Relaxed point defects in ScGa15N16 (I-43m)

Each is one defect in a periodic cell, named by the atoms that it adds and removes. Nearby atoms may have rearranged, and its site needn't be the most stable one. Unless it was free, the lattice is the bulk crystal's, which may come from another functional.

One interstitial Ga atom (Ga61N64Sc4, charge +3), loosely relaxed in r2SCAN:
129
Lattice="-9.0431 -9.0431 0 -9.0431 0 -9.0431 0 -9.0431 -9.0431" pbc="T T T"
N -14.684 -14.683 -16.954
N -12.445 -12.444 -16.954
N -16.84 -16.925 -16.927
N -10.203 -10.289 -16.927
Ga -17.798 -15.802 -15.804
Ga -11.33 -9.331 -15.808
N -12.378 -14.751 -14.753
N -14.684 -16.952 -14.685
N -16.905 -14.649 -14.65
N -14.758 -12.37 -14.749
N -10.177 -12.445 -14.685
N -7.925 -10.16 -14.707
N -10.182 -7.9 -14.719
N -12.48 -10.223 -14.65
Sc -13.566 -13.563 -13.558
Ga -6.798 -11.287 -13.562
Ga -18.07 -13.545 -13.547
Ga -11.28 -11.318 -13.535
Ga -13.584 -9.059 -13.546
Ga -9.009 -9.076 -13.537
Ga -6.767 -6.806 -13.535
Ga -11.278 -6.808 -13.323
N -12.445 -16.951 -12.445
N -14.762 -14.75 -12.37
N -10.177 -14.684 -12.446
N -16.947 -12.438 -12.441
N -12.379 -12.366 -12.37
N -7.913 -12.44 -12.443
N -14.691 -10.182 -12.441
N -10.17 -10.156 -12.437
N -5.645 -10.172 -12.443
N -12.471 -7.935 -12.409
N -7.929 -7.916 -12.436
N -10.151 -5.615 -12.41
Ga -6.799 -13.559 -11.289
Ga -11.279 -13.531 -11.321
Ga -18.073 -11.321 -11.323
Ga -13.565 -11.283 -11.287
Ga -9.029 -11.315 -11.319
Ga -4.526 -11.286 -11.288
Ga -15.809 -9.056 -11.323
Ga -11.318 -9.056 -11.289
Ga -6.77 -9.056 -11.319
Ga -13.591 -6.791 -11.263
Ga -9.03 -6.767 -11.289
Ga -4.553 -6.806 -11.32
Ga -11.295 -4.494 -11.263
Ga -6.803 -4.521 -11.287
N -10.201 -16.927 -10.288
N -7.926 -14.704 -10.162
N -12.48 -14.648 -10.227
N -14.69 -12.439 -10.185
N -10.169 -12.433 -10.158
N -5.644 -12.441 -10.175
N -16.894 -10.235 -10.237
N -12.441 -10.161 -10.165
N -7.86 -10.225 -10.228
N -3.381 -10.159 -10.161
N -14.697 -7.931 -10.17
N -5.653 -7.916 -10.158
N -10.235 -7.85 -10.238
N -12.447 -5.639 -10.18
N -7.924 -5.644 -10.165
N -10.155 -3.389 -10.17
Ga -11.325 -15.801 -9.334
Ga -13.584 -13.544 -9.062
Ga -9.008 -13.533 -9.079
Ga -15.807 -11.322 -9.059
Ga -11.32 -11.287 -9.06
Ga -6.768 -11.317 -9.058
Sc -18.069 -9.059 -9.056
Ga -4.553 -9.076 -9.079
Ga -15.771 -6.759 -9.064
Ga -6.798 -6.765 -9.059
Ga -11.326 -2.315 -9.064
Ga -13.563 -9.038 -9.04
Sc -9.051 -9.034 -9.029
Ga -11.324 -6.761 -9.047
Ga -9.047 -4.523 -9.04
N -10.187 -14.716 -7.902
N -12.473 -12.407 -7.939
N -7.929 -12.434 -7.918
N -14.697 -10.169 -7.932
N -5.652 -10.156 -7.917
N -12.431 -7.922 -7.925
N -3.368 -7.903 -7.902
N -10.163 -5.655 -7.925
N -5.677 -5.613 -7.938
N -7.916 -3.388 -7.931
N -10.239 -10.239 -7.849
N -7.846 -7.846 -7.849
Ga -6.766 -13.532 -6.807
Ga -11.281 -13.32 -6.811
Ga -13.592 -11.263 -6.791
Ga -9.03 -11.29 -6.767
Ga -4.554 -11.32 -6.806
Ga -15.77 -9.062 -6.761
Ga -6.796 -9.056 -6.767
Ga -11.326 -9.044 -6.763
Ga -13.549 -6.797 -6.8
Ga -9.042 -6.76 -6.763
Ga -4.766 -6.805 -6.808
Ga -2.214 -6.829 -6.83
Ga -11.289 -4.537 -6.8
Ga -6.823 -4.494 -6.791
Ga -9.024 -2.316 -6.76
N -10.163 -7.923 -5.658
N -3.299 -5.747 -5.748
N -5.704 -3.338 -5.704
N -10.152 -12.41 -5.616
N -12.448 -10.177 -5.64
N -7.923 -10.162 -5.648
N -5.677 -7.934 -5.614
N -7.908 -5.637 -5.64
Ga -11.296 -11.261 -4.497
Ga -6.801 -11.285 -4.525
Ga -9.047 -9.038 -4.525
Ga -11.287 -6.799 -4.539
Ga -6.825 -6.789 -4.496
Ga -9.044 -4.52 -4.522
Sc -4.522 -4.519 -4.514
Ga -4.522 0.001 -4.521
N -10.155 -10.169 -3.392
N -7.917 -7.93 -3.391
N -5.708 -5.704 -3.337
N -3.338 -3.334 -3.336
Ga -11.325 -9.061 -2.316
Ga -9.024 -6.76 -2.316
Ga -4.522 -4.52 -0.001

One interstitial Ga atom (Ga61N64Sc4, charge +1), loosely relaxed in r2SCAN:
129
Lattice="-9.0431 -9.0431 0 -9.0431 0 -9.0431 0 -9.0431 -9.0431" pbc="T T T"
Sc -9.071 -8.998 -18.006
N -16.744 -16.881 -16.997
N -14.656 -14.663 -16.985
N -12.441 -12.453 -16.963
N -10.24 -10.306 -16.882
Ga -11.436 -9.441 -15.718
N -12.375 -14.753 -14.76
N -14.669 -16.946 -14.7
N -16.903 -14.652 -14.726
N -10.179 -12.455 -14.674
N -14.798 -12.405 -14.749
N -7.919 -10.152 -14.719
N -12.599 -10.369 -14.602
N -10.633 -8.362 -14.295
Sc -13.582 -13.576 -13.566
Ga -6.8 -6.807 -13.589
Ga -11.297 -11.342 -13.496
Ga -13.602 -9.098 -13.52
Ga -9.072 -9.109 -13.532
Ga -11.358 -6.909 -13.268
N -12.427 -16.948 -12.455
N -10.166 -14.679 -12.451
N -7.878 -12.43 -12.478
N -5.617 -10.166 -12.469
N -7.927 -7.934 -12.466
N -14.778 -14.771 -12.386
N -16.982 -12.469 -12.447
N -14.742 -10.21 -12.413
N -10.167 -10.23 -12.379
N -10.169 -5.664 -12.434
N -12.412 -12.406 -12.35
N -12.569 -7.98 -12.308
Ga -11.276 -13.541 -11.305
Ga -18.08 -11.32 -11.318
Ga -13.591 -11.307 -11.276
Ga -8.993 -11.309 -11.344
Ga -15.841 -9.062 -11.297
Ga -11.33 -9.099 -11.292
Ga -6.743 -9.043 -11.348
Ga -13.614 -6.792 -11.25
Ga -9.027 -6.796 -11.315
Ga -4.534 -6.8 -11.321
Ga -11.278 -4.512 -11.289
Ga -6.815 -4.542 -11.295
N -10.193 -16.888 -10.269
N -7.82 -10.215 -10.256
N -12.473 -14.665 -10.218
N -7.865 -14.656 -10.23
N -14.723 -12.454 -10.173
N -10.158 -12.369 -10.238
N -5.602 -12.423 -10.212
N -16.952 -10.215 -10.195
N -12.463 -10.189 -10.152
N -3.35 -10.162 -10.182
N -14.705 -7.936 -10.177
N -10.235 -7.872 -10.248
N -5.623 -7.926 -10.165
N -7.92 -5.679 -10.164
N -12.437 -5.643 -10.194
N -10.154 -3.407 -10.173
Ga -11.265 -15.729 -9.209
Ga -8.958 -13.422 -9.193
Ga -13.58 -13.555 -9.061
Ga -11.314 -11.313 -9.07
Ga -6.714 -11.284 -9.092
Sc -9.03 -9.051 -9.054
Ga -4.485 -9.056 -9.068
Ga -11.318 -6.773 -9.065
Ga -11.312 -2.314 -9.063
Ga -13.576 -9.047 -9.05
Ga -6.761 -6.782 -9.049
Ga -9.038 -4.541 -9.046
Ga -6.791 -2.273 -9.048
N -10.145 -14.45 -8.154
N -7.871 -12.383 -7.968
N -12.471 -12.417 -7.939
N -14.705 -10.172 -7.928
N -10.227 -10.24 -7.872
N -5.615 -10.151 -7.931
N -12.432 -7.925 -7.94
N -7.837 -7.862 -7.856
N -3.312 -7.923 -7.877
N -10.162 -5.666 -7.929
N -5.637 -5.648 -7.917
N -7.918 -3.411 -7.919
Ga -8.776 -15.629 -7.043
Ga -11.225 -13.433 -6.9
Ga -6.767 -13.53 -6.847
Ga -4.597 -11.375 -6.812
Ga -13.576 -11.273 -6.811
Ga -9.017 -11.306 -6.796
Ga -6.757 -9.052 -6.772
Ga -15.781 -9.029 -6.778
Ga -11.312 -9.046 -6.787
Ga -13.548 -6.791 -6.818
Ga -9.027 -6.769 -6.773
Ga -4.598 -6.836 -6.821
Ga -11.284 -4.537 -6.802
Ga -6.793 -4.519 -6.796
Ga -9.028 -2.318 -6.751
Ga -1.845 -7.105 -6.663
N -3.165 -5.838 -5.812
N -10.149 -12.43 -5.661
N -12.431 -10.175 -5.661
N -7.911 -10.166 -5.665
N -10.155 -7.924 -5.668
N -5.672 -3.358 -5.711
N -5.631 -7.935 -5.63
N -7.897 -5.65 -5.646
Sc -4.427 -4.567 -4.6
Ga -0.005 -4.549 -4.552
Ga -6.767 -2.238 -4.553
Ga -11.267 -11.273 -4.537
Ga -6.824 -11.311 -4.522
Ga -13.542 -9.031 -4.543
Ga -9.03 -9.039 -4.537
Ga -11.274 -6.793 -4.543
Ga -6.786 -6.8 -4.518
Ga -9.027 -4.522 -4.526
N -10.148 -10.165 -3.405
N -7.905 -7.922 -3.401
N -5.653 -5.691 -3.388
N -3.313 -3.348 -3.374
Ga -11.29 -9.031 -2.305
Ga -9.01 -6.747 -2.308
Ga -6.738 -4.492 -2.311
Ga -4.484 -2.235 -2.286
Ga -6.694 -6.722 -0.073
Ga -4.498 -4.509 -0.029

One interstitial Ga atom (Ga61N64Sc4, charge +2, atomic moments summing to 0.7 μB), relaxed in r2SCAN:
129
Lattice="-9.0431 -9.0431 0 -9.0431 0 -9.0431 0 -9.0431 -9.0431" pbc="T T T"
N -14.673 -14.692 -16.963
N -12.438 -12.456 -16.962
N -16.827 -16.935 -16.935
N -10.196 -10.302 -16.934
Ga -17.797 -15.812 -15.811
Ga -11.322 -9.332 -15.812
N -12.372 -14.759 -14.76
N -14.752 -12.38 -14.755
N -14.673 -16.962 -14.691
N -16.893 -14.658 -14.657
N -10.169 -12.457 -14.691
N -12.474 -10.239 -14.656
N -7.911 -10.176 -14.713
N -10.167 -7.92 -14.704
Ga -18.064 -13.557 -13.557
Sc -13.56 -13.571 -13.567
Ga -13.575 -9.068 -13.556
Ga -11.273 -11.328 -13.543
Ga -8.998 -9.09 -13.541
Ga -6.759 -6.815 -13.543
Ga -11.264 -6.825 -13.337
N -12.438 -16.962 -12.456
N -10.169 -14.692 -12.456
N -7.903 -12.453 -12.453
N -5.635 -10.185 -12.453
N -14.753 -14.757 -12.378
N -16.942 -12.446 -12.446
N -12.375 -12.377 -12.377
N -14.686 -10.19 -12.446
N -10.16 -10.173 -12.441
N -12.465 -7.946 -12.413
N -7.915 -7.928 -12.442
N -10.143 -5.624 -12.414
Ga -11.272 -13.543 -11.328
Ga -18.067 -11.327 -11.328
Ga -13.559 -11.292 -11.294
Ga -9.02 -11.327 -11.328
Ga -15.804 -9.064 -11.328
Ga -11.308 -9.067 -11.301
Ga -6.761 -9.068 -11.328
Ga -13.584 -6.803 -11.273
Ga -9.021 -6.78 -11.301
Ga -4.545 -6.816 -11.327
Ga -11.285 -4.504 -11.273
Ga -6.796 -4.53 -11.294
N -10.195 -16.935 -10.301
N -12.473 -14.658 -10.238
N -7.913 -14.713 -10.175
N -5.635 -12.453 -10.186
N -14.685 -12.446 -10.191
N -10.159 -12.441 -10.172
N -16.893 -10.237 -10.238
N -12.432 -10.172 -10.172
N -7.851 -10.237 -10.237
N -3.375 -10.174 -10.175
N -14.69 -7.94 -10.176
N -10.227 -7.861 -10.245
N -5.647 -7.929 -10.172
N -12.437 -5.65 -10.19
N -7.916 -5.657 -10.173
N -10.148 -3.398 -10.176
Ga -11.318 -15.81 -9.331
Ga -13.575 -13.556 -9.069
Ga -8.998 -13.54 -9.09
Ga -15.803 -11.328 -9.065
Ga -11.309 -11.301 -9.068
Ga -6.759 -11.329 -9.068
Sc -18.071 -9.06 -9.056
Ga -4.548 -9.089 -9.089
Ga -13.555 -9.05 -9.05
Ga -15.764 -6.767 -9.071
Ga -11.316 -6.772 -9.056
Ga -6.787 -6.778 -9.067
Ga -13.556 -4.531 -9.055
Ga -11.32 -2.323 -9.071
Sc -9.041 -9.047 -9.042
Ga -9.038 -4.533 -9.05
N -10.17 -14.703 -7.92
N -12.467 -12.414 -7.947
N -7.915 -12.441 -7.928
N -14.69 -10.177 -7.939
N -10.229 -10.246 -7.859
N -5.647 -10.172 -7.927
N -12.424 -7.932 -7.932
N -7.842 -7.858 -7.859
N -3.383 -7.921 -7.916
N -10.156 -5.664 -7.932
N -5.673 -5.622 -7.947
N -7.911 -3.398 -7.939
Ga -6.759 -13.542 -6.815
Ga -11.267 -13.338 -6.824
Ga -13.584 -11.274 -6.801
Ga -9.021 -11.304 -6.779
Ga -4.546 -11.329 -6.814
Ga -15.762 -9.07 -6.766
Ga -11.317 -9.055 -6.772
Ga -6.785 -9.067 -6.778
Ga -2.192 -6.851 -6.849
Ga -13.542 -6.806 -6.807
Ga -9.034 -6.771 -6.772
Ga -4.749 -6.822 -6.822
Ga -11.282 -4.545 -6.807
Ga -6.814 -4.504 -6.801
Ga -9.018 -2.325 -6.766
N -3.285 -5.76 -5.761
N -12.438 -10.189 -5.65
N -7.916 -10.173 -5.658
N -10.156 -7.932 -5.665
N -7.899 -5.649 -5.65
N -5.693 -3.351 -5.713
N -10.143 -12.416 -5.622
N -5.673 -7.945 -5.621
Ga -11.286 -11.273 -4.505
Ga -6.795 -11.294 -4.531
Ga -13.555 -9.054 -4.532
Ga -9.038 -9.05 -4.534
Ga -11.281 -6.807 -4.546
Ga -6.815 -6.801 -4.505
Ga -9.034 -4.532 -4.532
Sc -4.509 -4.536 -4.531
Ga -6.785 -2.259 -4.529
N -10.148 -10.177 -3.399
N -7.911 -7.939 -3.399
N -5.696 -5.714 -3.349
N -3.331 -3.348 -3.349
Ga -11.319 -9.07 -2.323
Ga -9.018 -6.768 -2.323
Ga -6.787 -4.527 -2.258
Ga -4.517 -2.257 -2.258

N in place of one Sc atom (Ga60N65Sc3, charge +2), loosely relaxed in r2SCAN:
128
Lattice="-9.0431 -9.0431 0 -9.0431 0 -9.0431 0 -9.0431 -9.0431" pbc="T T T"
N -17.173 -17.172 -17.175
N -9.96 -9.959 -17.171
N -14.733 -14.734 -16.968
N -12.396 -12.397 -16.97
N -12.374 -14.755 -14.76
N -14.754 -12.375 -14.761
N -14.731 -16.965 -14.736
N -16.963 -14.734 -14.736
N -10.164 -12.396 -14.737
N -12.396 -10.166 -14.736
N -7.928 -10.157 -14.694
N -10.158 -7.928 -14.694
Sc -13.564 -13.564 -13.562
Ga -11.275 -11.277 -13.562
Ga -6.795 -11.291 -13.567
Ga -11.292 -6.795 -13.568
Ga -6.809 -6.811 -13.562
Ga -9.043 -9.043 -13.545
N -12.396 -16.966 -12.4
N -14.757 -14.759 -12.376
N -10.164 -14.733 -12.4
N -16.964 -12.397 -12.4
N -12.37 -12.372 -12.376
N -7.914 -12.444 -12.446
N -14.731 -10.167 -12.401
N -10.162 -10.163 -12.43
N -5.642 -10.172 -12.445
N -12.443 -7.915 -12.446
N -7.923 -7.923 -12.429
N -10.171 -5.643 -12.446
Ga -11.274 -13.557 -11.28
Ga -6.797 -13.566 -11.292
Ga -13.555 -11.275 -11.28
Ga -9.034 -11.316 -11.319
Ga -4.521 -11.289 -11.292
Ga -6.771 -9.053 -11.318
Ga -11.315 -9.035 -11.319
Ga -13.565 -6.798 -11.293
Ga -9.052 -6.772 -11.318
Ga -4.529 -6.813 -11.28
Ga -11.289 -4.522 -11.292
Ga -6.811 -4.53 -11.28
N -12.397 -14.732 -10.17
N -7.931 -14.691 -10.158
N -14.732 -12.397 -10.169
N -10.162 -12.427 -10.165
N -5.642 -12.444 -10.176
N -12.425 -10.163 -10.164
N -7.854 -10.233 -10.235
N -3.394 -10.155 -10.158
N -14.691 -7.932 -10.159
N -10.232 -7.854 -10.235
N -5.66 -7.924 -10.165
N -7.923 -5.66 -10.165
N -12.445 -5.643 -10.176
N -10.154 -3.396 -10.159
N -9.959 -17.17 -9.961
N -17.167 -9.959 -9.962
Ga -6.77 -11.317 -9.055
Ga -11.317 -6.77 -9.055
N -9.043 -18.083 -9.043
Ga -9.044 -13.543 -9.044
Ga -11.316 -11.318 -9.037
Ga -13.541 -9.045 -9.045
Sc -9.043 -9.043 -9.038
Ga -4.544 -9.042 -9.044
Ga -6.769 -6.77 -9.037
Ga -2.239 -6.803 -8.988
Ga -9.041 -4.545 -9.044
Ga -4.521 -4.522 -9.041
Ga -6.803 -2.239 -8.988
N -10.16 -14.691 -7.931
N -12.444 -12.445 -7.918
N -7.923 -12.427 -7.926
N -14.69 -10.159 -7.931
N -10.235 -10.237 -7.853
N -5.66 -10.163 -7.926
N -12.425 -7.924 -7.926
N -7.85 -7.851 -7.853
N -3.395 -7.926 -7.931
N -10.163 -5.66 -7.925
N -5.641 -5.642 -7.918
N -7.926 -3.396 -7.931
Ga -11.293 -13.565 -6.796
Ga -6.807 -13.559 -6.813
Ga -13.564 -11.294 -6.796
Ga -9.051 -11.319 -6.772
Ga -4.528 -11.279 -6.814
Ga -11.318 -9.053 -6.771
Ga -6.768 -9.035 -6.771
Ga -2.239 -8.983 -6.807
Ga -13.557 -6.808 -6.813
Ga -9.034 -6.768 -6.771
Ga -4.521 -6.793 -6.796
Ga -0.06 -6.804 -6.808
Ga -11.278 -4.528 -6.813
Ga -6.793 -4.522 -6.796
Ga -8.982 -2.239 -6.808
Ga -6.802 -0.061 -6.806
N -7.924 -10.163 -5.663
N -10.162 -7.924 -5.663
N -3.331 -5.712 -5.715
N -5.713 -3.331 -5.716
N -10.172 -12.445 -5.643
N -12.445 -10.173 -5.643
N -5.641 -7.915 -5.644
N -7.913 -5.641 -5.643
Ga -11.291 -11.291 -4.523
Ga -6.809 -11.278 -4.534
Ga -9.042 -9.043 -4.547
Ga -4.521 -9.038 -4.525
Ga -11.277 -6.81 -4.533
Ga -6.795 -6.796 -4.523
Ga -9.038 -4.521 -4.524
Sc -4.522 -4.521 -4.513
Ga -0.004 -4.523 -4.525
Ga -4.522 -0.007 -4.524
N -10.155 -10.157 -3.398
N -7.929 -7.93 -3.398
N -5.717 -5.718 -3.328
N -3.325 -3.326 -3.328
Ga -6.803 -8.985 -2.242
Ga -8.984 -6.806 -2.241
Ga -0.057 -2.237 -2.24
Ga -2.238 -0.059 -2.242
Ga -6.805 -6.806 -0.063
Ga -2.237 -2.239 -0.063
Ga -4.522 -4.522 -0.008

N in place of one Sc atom (Ga60N65Sc3, charge +4), loosely relaxed in r2SCAN:
128
Lattice="-9.0431 -9.0431 0 -9.0431 0 -9.0431 0 -9.0431 -9.0431" pbc="T T T"
N -16.827 -17.226 -17.056
N -14.72 -14.733 -16.931
N -12.466 -12.451 -16.922
N -14.713 -16.978 -14.688
N -16.989 -14.759 -14.743
N -12.4 -14.763 -14.738
N -10.209 -12.452 -14.677
N -14.795 -12.384 -14.741
N -12.449 -10.186 -14.712
N -7.917 -10.191 -14.674
N -10.148 -7.968 -14.731
Ga -11.277 -6.793 -13.555
Ga -6.835 -6.821 -13.564
Ga -9.044 -4.534 -13.572
Sc -13.603 -13.574 -13.547
Ga -9.066 -13.625 -13.508
Ga -11.309 -11.282 -13.533
Ga -6.778 -11.341 -13.509
Ga -9.056 -9.071 -13.535
N -12.43 -7.925 -12.457
N -12.478 -16.961 -12.423
N -14.819 -14.753 -12.376
N -10.214 -14.739 -12.396
N -7.932 -12.482 -12.426
N -16.997 -12.383 -12.379
N -12.402 -12.371 -12.377
N -14.73 -10.171 -12.405
N -10.173 -10.182 -12.428
N -5.664 -10.188 -12.43
N -7.947 -7.941 -12.434
N -10.162 -5.653 -12.442
Ga -11.32 -13.553 -11.28
Ga -6.819 -13.609 -11.275
Ga -13.569 -11.279 -11.273
Ga -9.055 -11.34 -11.303
Ga -4.584 -11.332 -11.307
Ga -11.318 -9.052 -11.307
Ga -6.805 -9.065 -11.31
Ga -13.527 -6.794 -11.298
Ga -9.055 -6.789 -11.304
Ga -4.594 -6.801 -11.295
Ga -11.281 -4.55 -11.308
Ga -6.844 -4.518 -11.273
N -10.293 -17.019 -10.186
N -12.506 -14.675 -10.198
N -10.18 -12.457 -10.162
N -5.668 -12.48 -10.161
N -14.756 -12.392 -10.168
N -7.875 -10.254 -10.23
N -12.426 -10.181 -10.16
N -3.443 -10.178 -10.152
N -14.639 -7.918 -10.158
N -10.243 -7.864 -10.227
N -5.695 -7.93 -10.165
N -7.952 -5.651 -10.152
N -12.429 -5.635 -10.162
N -7.949 -14.766 -10.14
N -10.156 -3.356 -10.12
N -16.989 -9.858 -9.935
Ga -15.752 -6.774 -9.094
Ga -9.063 -13.579 -9.046
Ga -11.323 -11.34 -9.028
Ga -6.805 -11.342 -9.045
Ga -13.518 -9.061 -9.028
Sc -9.062 -9.062 -9.024
Ga -4.607 -9.055 -9.041
N -17.549 -8.941 -8.997
N -0.685 -8.438 -9.01
Ga -11.319 -6.786 -9.036
Ga -6.806 -6.777 -9.036
Ga -2.39 -6.713 -9.037
Ga -13.609 -4.575 -9.039
Ga -9.058 -4.551 -9.02
Ga -4.563 -4.498 -9.042
Ga -6.738 -2.243 -8.965
N -10.184 -14.745 -7.959
N -12.44 -12.484 -7.908
N -7.949 -12.458 -7.923
N -14.622 -10.211 -7.894
N -5.695 -10.18 -7.918
N -12.425 -7.932 -7.904
N -3.455 -7.917 -7.947
N -10.175 -5.66 -7.908
N -5.674 -5.64 -7.922
N -7.937 -3.372 -7.926
N -10.252 -10.255 -7.84
N -7.872 -7.857 -7.841
Ga -0.039 -6.841 -6.858
Ga -11.283 -13.598 -6.8
Ga -6.835 -13.573 -6.797
Ga -9.066 -11.336 -6.765
Ga -4.593 -11.292 -6.791
Ga -11.325 -9.069 -6.752
Ga -6.803 -9.048 -6.758
Ga -13.557 -6.829 -6.782
Ga -9.056 -6.786 -6.754
Ga -4.584 -6.773 -6.785
Ga -11.306 -4.572 -6.787
Ga -6.784 -4.558 -6.772
Ga -4.478 -2.298 -6.767
Ga -6.671 -0.125 -6.722
Ga -2.484 -8.833 -6.626
Ga -8.845 -2.496 -6.54
N -3.331 -5.747 -5.718
N -5.719 -3.358 -5.695
N -10.182 -12.473 -5.638
N -12.443 -10.196 -5.614
N -7.95 -10.173 -5.648
N -10.182 -7.931 -5.64
N -5.663 -7.921 -5.636
N -7.934 -5.646 -5.629
Ga -6.836 -11.279 -4.516
Ga -9.059 -9.049 -4.53
Ga -4.56 -9.037 -4.493
Ga -11.317 -6.824 -4.525
Ga -6.81 -6.803 -4.516
Sc -4.513 -4.548 -4.505
Ga -2.244 -2.275 -4.519
Ga -4.537 -0.023 -4.515
N -10.185 -10.157 -3.375
N -7.933 -7.938 -3.382
N -5.717 -5.735 -3.32
N -3.329 -3.341 -3.306
Ga -6.721 -8.949 -2.277
Ga -9.033 -6.798 -2.288
Ga -2.37 -0.071 -2.325
Ga -0.069 -2.211 -2.238
Ga -2.513 -2.476 -0.186

N in place of one Sc atom (Ga60N65Sc3, charge -2), loosely relaxed in r2SCAN:
128
Lattice="-9.0431 -9.0431 0 -9.0431 0 -9.0431 0 -9.0431 -9.0431" pbc="T T T"
Ga -13.568 -13.561 -18.074
N -14.756 -14.751 -16.995
N -12.378 -12.372 -16.996
N -17.161 -17.133 -16.84
N -9.998 -9.98 -16.844
Ga -11.262 -8.969 -15.771
Ga -9.116 -6.818 -15.765
N -12.386 -14.743 -14.814
N -14.739 -12.389 -14.795
N -14.732 -16.972 -14.745
N -16.965 -14.706 -14.696
N -10.157 -12.398 -14.743
N -12.42 -10.161 -14.698
N -7.898 -10.189 -14.622
N -10.186 -7.9 -14.555
Ga -18.083 -13.566 -13.566
Sc -13.557 -13.571 -13.577
Ga -11.277 -11.285 -13.573
Ga -13.562 -9.047 -13.567
Ga -6.8 -6.81 -13.573
Ga -6.775 -11.312 -13.536
Ga -9.035 -9.051 -13.523
Ga -11.312 -6.775 -13.501
N -12.489 -16.959 -12.53
N -10.172 -14.64 -12.529
N -16.947 -12.45 -12.47
N -14.678 -10.182 -12.471
N -14.749 -14.766 -12.392
N -7.903 -12.463 -12.432
N -12.363 -12.379 -12.392
N -10.164 -10.179 -12.411
N -5.624 -10.184 -12.433
N -12.468 -7.91 -12.411
N -7.906 -7.921 -12.41
N -10.176 -5.618 -12.411
Ga -13.528 -15.846 -11.297
Ga -11.284 -13.6 -11.297
Ga -6.807 -13.603 -11.266
Ga -13.567 -11.297 -11.305
Ga -9.035 -11.341 -11.313
Ga -4.484 -11.28 -11.267
Ga -6.745 -9.051 -11.313
Ga -11.329 -9.046 -11.313
Ga -13.604 -6.81 -11.255
Ga -9.04 -6.757 -11.312
Ga -11.277 -4.483 -11.255
Ga -6.788 -4.519 -11.305
N -10.347 -16.783 -10.499
N -16.885 -10.244 -10.253
N -12.422 -14.707 -10.165
N -7.947 -14.735 -10.174
N -14.671 -12.459 -10.187
N -10.162 -12.453 -10.166
N -5.639 -12.448 -10.18
N -12.436 -10.178 -10.164
N -7.85 -10.236 -10.236
N -3.353 -10.141 -10.175
N -14.722 -7.953 -10.164
N -10.229 -7.856 -10.236
N -5.633 -7.924 -10.167
N -12.449 -5.637 -10.169
N -7.908 -5.65 -10.164
N -10.133 -3.365 -10.164
Ga -11.167 -15.962 -9.066
Ga -13.543 -13.586 -9.071
Ga -15.848 -11.281 -9.103
Ga -6.76 -11.326 -9.052
Ga -11.321 -6.765 -9.054
Ga -9.052 -13.601 -9.045
Ga -11.323 -11.341 -9.046
Ga -13.588 -9.064 -9.047
Sc -9.04 -9.046 -9.04
Ga -4.485 -9.035 -9.045
Ga -6.744 -6.763 -9.047
Ga -9.023 -4.499 -9.047
N -0.431 -8.611 -8.217
N -10.154 -14.715 -7.91
N -12.44 -12.461 -7.914
N -7.923 -12.442 -7.939
N -14.702 -10.189 -7.922
N -10.234 -10.244 -7.865
N -5.643 -10.162 -7.94
N -12.434 -7.935 -7.941
N -7.842 -7.852 -7.865
N -3.371 -7.931 -7.911
N -10.152 -5.652 -7.94
N -5.625 -5.646 -7.914
N -7.897 -3.386 -7.922
Ga -11.285 -13.596 -6.815
Ga -6.811 -13.585 -6.815
Ga -13.575 -11.309 -6.817
Ga -9.048 -11.337 -6.778
Ga -4.499 -11.273 -6.815
Ga -11.327 -9.059 -6.776
Ga -6.749 -9.038 -6.777
Ga -13.584 -6.812 -6.834
Ga -9.027 -6.759 -6.776
Ga -4.49 -6.801 -6.815
Ga -11.275 -4.502 -6.834
Ga -6.777 -4.512 -6.817
Ga -8.976 -2.226 -6.783
Ga -6.82 -0.067 -6.783
N -10.178 -12.462 -5.659
N -12.452 -10.194 -5.664
N -7.913 -10.172 -5.686
N -10.163 -7.924 -5.684
N -5.624 -7.908 -5.659
N -3.331 -5.712 -5.698
N -7.891 -5.635 -5.663
N -5.699 -3.344 -5.703
Ga -13.592 -9.052 -4.568
Ga -11.294 -6.793 -4.555
Ga -9.035 -4.496 -4.567
Ga -11.282 -11.299 -4.534
Ga -6.789 -11.296 -4.547
Ga -9.037 -9.049 -4.54
Ga -6.787 -6.805 -4.533
Sc -4.518 -4.526 -4.503
N -10.161 -10.184 -3.443
N -7.902 -7.926 -3.442
N -5.713 -5.719 -3.327
N -3.324 -3.33 -3.327
Ga -9 -11.256 -2.26
Ga -6.831 -9.086 -2.259
Ga -11.291 -9.019 -2.335
Ga -9.069 -6.795 -2.336
Ga -6.922 -6.929 -0.01
Ga -2.114 -2.121 -0.012
